Relaxed surfaces of Mg3CdS4 (P-43m)

Miller indices refer to the conventional cell with roughly a = 5.8 Å. A slab's termination, or an adsorbate's site, needn't be the most stable one. Unless it was free, the lattice is the bulk crystal's, which may come from another functional.

A (110) slab (3 Cd, 9 Mg and 12 S atoms), relaxed in r2SCAN+rVV10 with the first 8 atoms held:
24
Lattice="5.6961 0 0 0 8.0555 0 0 0 24.5035" pbc="T T F"
S 1.462 4.028 11.218
S 1.462 0 11.326
Mg 2.848 2.014 11.272
Mg 2.848 6.042 11.272
Mg 0 0 13.286
S 4.234 1.96 13.286
Cd 0 4.028 13.286
S 4.234 6.096 13.286
S 1.442 0 7.066
S 1.35 4.028 7.187
Mg 2.537 2.027 7.589
Mg 2.537 6.029 7.589
Cd 0.062 0 9.171
Mg 0.015 4.028 9.204
S 4.258 2.056 9.271
S 4.258 6 9.271
S 1.489 0 15.229
S 1.482 4.028 15.347
Mg 2.871 2.016 15.356
Mg 2.871 6.04 15.356
Cd 5.344 0 16.912
Mg 5.404 4.028 16.964
S 4.16 2.073 17.404
S 4.16 5.982 17.404

A (320) slab (7 Cd, 21 Mg and 28 S atoms), relaxed in r2SCAN+rVV10 with the first 22 atoms held:
56
Lattice="5.6961 0 0 0 20.5377 0 0 0 27.0186" pbc="T T F"
S 4.234 9.031 11.524
S 1.462 19.363 11.482
Mg 2.848 0.79 11.929
Cd 0 11.059 11.929
S 4.234 13.087 12.335
S 1.462 2.754 12.377
Mg 2.848 4.739 12.719
Mg 0 15.008 12.719
S 1.462 6.725 13.061
S 4.234 16.93 13.104
Mg 2.848 8.689 13.509
Cd 0 18.958 13.509
S 4.234 0.448 13.915
S 1.462 10.653 13.957
Mg 0 2.37 14.299
Mg 2.848 12.639 14.299
S 1.462 14.624 14.641
S 4.234 4.292 14.684
Cd 0 6.319 15.089
Mg 2.848 16.588 15.089
S 4.234 8.347 15.495
S 1.462 18.552 15.537
S 1.113 20.241 7.572
S 1.346 3.668 8.204
Mg 2.574 18.608 8.214
Mg 2.375 1.572 8.352
Mg 2.509 5.516 9.121
S 1.323 7.544 9.105
S 4.331 17.633 9.256
Mg 5.542 19.691 9.638
S 1.372 11.497 9.831
S 4.166 1.164 9.915
Mg 2.495 9.437 9.909
Cd 0.016 3.184 10.292
Mg 2.491 13.396 10.696
S 1.319 15.43 10.722
S 4.235 5.186 10.767
Mg 0.003 7.136 11.086
Mg 2.827 17.226 11.174
Mg 5.683 10.404 15.859
Mg 2.855 20.512 15.929
S 1.469 1.99 16.207
S 4.123 12.151 16.302
Cd 5.3 14.272 16.282
Mg 2.814 3.96 16.705
S 4.111 16.232 17.138
Mg 5.375 18.207 17.105
S 1.406 5.946 17.179
Mg 2.752 8.01 17.417
Cd 5.31 1.638 17.833
S 1.554 10.1 17.77
S 4.138 20.05 17.928
S 4.061 3.54 18.738
Mg 5.245 5.547 18.667
Cd 5.58 8.953 18.89
S 3.958 7.392 19.514

A (320) slab (14 Cd, 42 Mg and 56 S atoms), relaxed in r2SCAN+rVV10:
112
Lattice="11.3923 0 0 0 20.5377 0 0 0 25.4388" pbc="T T F"
S 10.266 9.972 7.405
Cd 1.24 9.384 7.529
S 6.394 20.144 7.52
S 1.77 20.24 7.505
S 3.739 9.697 7.574
Mg 4.022 19.519 7.661
Mg 7.923 1.331 8.17
S 7.086 3.549 8.158
S 1.439 3.712 8.214
Mg 5.105 11.559 8.249
S 4.121 13.731 8.227
S 9.771 13.874 8.256
Mg 11.058 11.945 8.439
Mg 2.568 1.686 8.493
Mg 8.225 5.427 9.046
S 7.135 7.505 9.049
Mg 2.657 5.484 9.15
S 9.916 17.931 9.087
Cd 5.444 15.537 9.154
Cd 11.007 15.776 9.151
S 1.442 7.51 9.34
Mg 8.66 9.353 9.258
S 4.342 17.772 9.329
Mg 0.142 19.699 9.313
S 9.9 1.087 9.664
S 7.117 11.369 9.674
Mg 5.888 19.641 9.809
Mg 2.987 9.334 9.853
S 1.507 11.43 9.952
S 4.282 1.064 10.109
Cd 11.333 3.156 10.182
Mg 8.445 13.4 10.22
Cd 5.771 3.137 10.251
Mg 2.874 13.431 10.298
S 4.363 5.196 10.793
S 9.925 5.187 10.757
S 1.492 15.388 10.774
S 7.243 15.45 10.851
Mg 5.886 7.139 11.074
Mg 8.726 17.455 11.123
Mg 11.345 7.147 11.215
Mg 2.816 17.415 11.187
S 9.873 9.077 11.418
S 1.454 19.398 11.437
S 4.445 9.009 11.7
S 7.339 19.391 11.662
Mg 8.716 0.87 11.814
Cd 11.356 11.045 11.938
Cd 5.851 11.117 11.899
Mg 2.815 0.794 12.045
S 9.87 13.074 12.249
S 7.203 2.736 12.346
S 1.443 2.801 12.281
S 4.327 13.129 12.276
Mg 2.879 4.748 12.696
Mg 8.575 4.731 12.743
Mg 0.035 14.937 12.687
Mg 5.731 15.08 12.752
S 1.507 6.742 13.093
S 7.14 6.678 13.158
S 4.174 16.943 13.19
S 10.023 16.888 13.163
Mg 8.511 8.685 13.394
Cd 0.155 18.9 13.54
Cd 5.659 18.972 13.501
Mg 3.02 8.609 13.625
S 10.141 0.47 13.739
S 1.643 10.626 13.777
S 4.177 0.402 14.021
S 7.15 10.619 14.002
Mg 5.649 2.332 14.224
Mg 3.029 12.561 14.316
Mg 8.512 12.602 14.252
Mg 0.19 2.34 14.364
S 10.059 4.283 14.646
S 1.547 14.566 14.588
S 4.229 4.292 14.682
S 7.188 14.628 14.664
Mg 8.57 16.586 15.141
Cd 0.075 6.342 15.187
Mg 2.748 16.617 15.219
Cd 5.637 6.323 15.257
S 9.978 8.415 15.33
S 7.203 18.586 15.486
Mg 8.683 0.145 15.586
Mg 0.192 10.376 15.629
S 4.204 8.392 15.775
S 1.421 18.648 15.765
S 7.138 1.969 16.099
Mg 5.838 10.318 16.126
S 10.038 12.245 16.11
Mg 2.964 0.126 16.181
Mg 8.353 3.995 16.289
Cd 5.311 14.241 16.287
Cd 11.14 14.48 16.285
S 1.438 1.974 16.39
Mg 2.529 4.052 16.392
S 4.22 12.085 16.351
Mg 8.264 7.793 16.945
Mg 5.362 18.072 17
S 7.135 5.767 17.225
S 4.075 16.143 17.183
S 9.818 16.286 17.211
Mg 10.801 18.458 17.189
S 1.39 5.93 17.281
Mg 2.227 8.148 17.269
Mg 9.718 10.498 17.778
Cd 6.936 0.095 17.909
S 7.466 9.777 17.933
S 0.698 9.873 17.919
S 9.435 20.32 17.865
S 4.57 20.044 18.034

A (310) slab (6 Cd, 18 Mg and 24 S atoms), relaxed in r2SCAN+rVV10 with the first 24 atoms held:
48
Lattice="5.6961 0 0 0 18.0127 0 0 0 27.8896" pbc="T T F"
S 1.462 15.335 11.645
Cd 0 1.801 11.693
S 1.462 6.28 11.742
Mg 0 10.808 11.693
S 4.234 3.651 12.618
Mg 2.848 8.106 12.594
S 4.234 12.561 12.57
Mg 2.848 17.112 12.594
S 1.462 9.931 13.446
S 1.462 0.876 13.543
Mg 0 5.404 13.494
Cd 0 14.41 13.494
Mg 2.848 2.702 14.395
S 4.234 7.157 14.371
Mg 2.848 11.708 14.395
S 4.234 16.26 14.419
S 1.462 4.527 15.247
Mg 0 0 15.296
Cd 0 9.006 15.296
S 1.462 13.485 15.344
S 4.234 1.753 16.172
Mg 2.848 6.304 16.196
S 4.234 10.856 16.221
Mg 2.848 15.311 16.196
S 1.112 17.219 8.075
Mg 2.721 15.63 8.317
S 4.346 14.234 9.044
Mg 2.338 0.817 9.359
S 1.281 2.84 9.755
Mg 2.814 10.15 9.904
S 1.275 11.824 9.854
Mg 5.583 16.123 9.934
S 4.148 17.954 10.7
Mg 2.82 13.447 10.808
S 4.428 8.893 10.867
Mg 2.54 4.352 11.088
Cd 5.344 3.795 16.77
S 1.635 17.282 17.017
Mg 5.666 12.653 17.088
S 1.413 8.101 17.216
Cd 5.692 15.897 17.889
Mg 2.762 9.997 17.988
S 4.038 5.384 18.107
S 4.067 14.239 18.059
Mg 5.256 7.308 18.54
S 1.555 11.944 18.858
Cd 5.602 10.525 19.661
S 3.971 8.878 19.859

A (310) slab (9 Cd, 27 Mg and 36 S atoms), relaxed in r2SCAN+rVV10 with the first 24 atoms held:
72
Lattice="5.6961 0 0 0 18.0127 0 0 0 33.2934" pbc="T T F"
Mg 2.848 2.702 14.395
S 4.234 7.157 14.371
Mg 2.848 11.708 14.395
S 4.234 16.26 14.419
S 1.462 4.527 15.247
Mg 0 0 15.296
Cd 0 9.006 15.296
S 1.462 13.485 15.344
S 4.234 1.753 16.172
Mg 2.848 6.304 16.196
S 4.234 10.856 16.221
Mg 2.848 15.311 16.196
S 1.462 17.136 17.049
Cd 0 3.603 17.097
S 1.462 8.082 17.145
Mg 0 12.609 17.097
Mg 2.848 0.901 17.998
S 4.234 5.452 18.022
Mg 2.848 9.907 17.998
S 4.234 14.362 17.973
S 1.462 11.732 18.85
S 1.462 2.678 18.947
Mg 0 7.205 18.898
Cd 0 16.211 18.898
S 1.174 17.324 8.183
S 4.328 14.349 9.132
Mg 2.764 16.017 9.232
Mg 2.326 1.037 9.28
S 1.282 3.045 9.755
Mg 2.736 10.048 9.866
S 1.264 11.778 9.887
Mg 5.608 16.2 9.918
S 4.058 18.003 10.685
S 4.416 8.857 10.815
Mg 2.881 13.35 10.783
Mg 2.541 4.51 11.144
Cd 5.668 1.909 11.575
S 1.537 15.362 11.578
S 1.36 6.441 11.661
Mg 5.683 10.745 11.701
S 4.237 3.681 12.64
Mg 2.894 8.049 12.564
S 4.255 12.529 12.615
Mg 2.823 17.154 12.653
Mg 0.06 5.509 13.45
S 1.502 9.92 13.449
S 1.388 0.914 13.479
Cd 0.004 14.392 13.466
S 4.282 0.069 19.834
Mg 2.899 4.424 19.837
S 4.179 8.926 19.823
Mg 2.845 13.521 19.808
S 1.463 6.299 20.636
Cd 5.663 10.788 20.638
S 1.452 15.297 20.746
Mg 0.049 1.894 20.753
S 4.164 3.462 21.646
S 4.217 12.619 21.649
Mg 2.842 17.155 21.588
Mg 2.772 8.05 21.674
Cd 5.315 5.531 22.131
S 1.635 1.085 22.477
Mg 5.65 14.446 22.479
S 1.361 9.886 22.6
Cd 5.672 17.688 23.274
Mg 2.719 11.772 23.394
S 4.046 16.03 23.437
S 4.046 7.129 23.513
Mg 5.214 9.09 23.936
S 1.522 13.721 24.259
Cd 5.555 12.311 25.05
S 3.931 10.651 25.259

A (210) slab (10 Cd, 30 Mg and 40 S atoms), relaxed in r2SCAN+rVV10:
80
Lattice="11.3923 0 0 0 12.7369 0 0 0 27.1169" pbc="T T F"
S 10.24 5.707 7.649
Mg 3.994 11.449 7.738
S 3.637 5.6 7.79
S 6.344 12.126 7.778
S 1.772 12.306 7.751
Mg 1.17 5.356 8.052
Mg 7.866 1.027 8.648
Cd 5.138 7.266 8.733
Cd 10.763 7.779 8.778
S 7.101 3.25 8.873
Mg 2.686 1.327 9.014
S 9.788 9.919 9.018
S 4.259 9.565 9.229
S 1.472 3.306 9.339
Mg 8.638 5.021 9.444
Mg 0.122 11.556 9.482
Mg 5.796 11.359 9.994
Mg 3.065 5.011 10.072
S 9.81 0.573 10.176
S 7.174 6.983 10.195
S 1.399 6.954 10.346
S 4.34 0.582 10.593
Mg 8.503 9.014 10.865
Cd 5.909 2.616 10.954
Mg 2.736 8.931 11.012
Cd 11.154 2.542 11.054
S 1.418 10.917 11.511
S 9.82 4.593 11.593
S 7.221 10.844 11.828
S 4.446 4.476 11.899
Mg 5.856 6.438 12.235
Mg 8.651 0.035 12.301
Mg 11.382 6.345 12.273
Mg 2.848 12.694 12.404
S 4.26 8.216 12.835
S 9.886 8.228 12.753
S 1.418 1.859 12.917
S 7.219 1.889 13.027
Cd 11.312 10.204 13.418
Mg 8.52 3.891 13.523
Mg 2.824 3.751 13.594
Cd 5.616 10.175 13.699
S 1.523 5.753 14.09
S 7.114 5.783 14.2
S 9.956 12.163 14.282
S 4.19 12.151 14.364
Mg 8.544 7.685 14.712
Mg 5.686 1.298 14.844
Mg 2.955 7.607 14.816
Mg 0.159 1.204 14.882
S 10.142 3.167 15.218
S 1.525 9.536 15.289
S 4.123 3.049 15.524
S 7.114 9.462 15.606
Cd 5.458 5.1 16.063
Mg 8.432 11.448 16.105
Cd 0.213 5.027 16.163
Mg 2.807 11.365 16.252
S 10.036 7.06 16.524
S 7.095 0.688 16.771
S 1.478 0.659 16.922
S 4.114 7.069 16.941
Mg 8.761 2.632 17.045
Mg 0.099 9.02 17.123
Mg 5.818 8.824 17.635
Mg 2.942 2.621 17.673
S 7.169 4.336 17.777
S 9.955 10.814 17.888
Mg 8.382 6.316 18.103
S 4.091 10.46 18.099
S 1.405 4.392 18.244
Cd 5.067 12.6 18.339
Cd 10.834 0.377 18.384
Mg 2.17 6.615 18.469
Mg 6.866 2.287 19.065
S 9.333 2.042 19.327
S 0.647 8.253 19.339
S 7.469 8.073 19.366
Mg 9.69 8.93 19.379
S 4.544 1.935 19.468
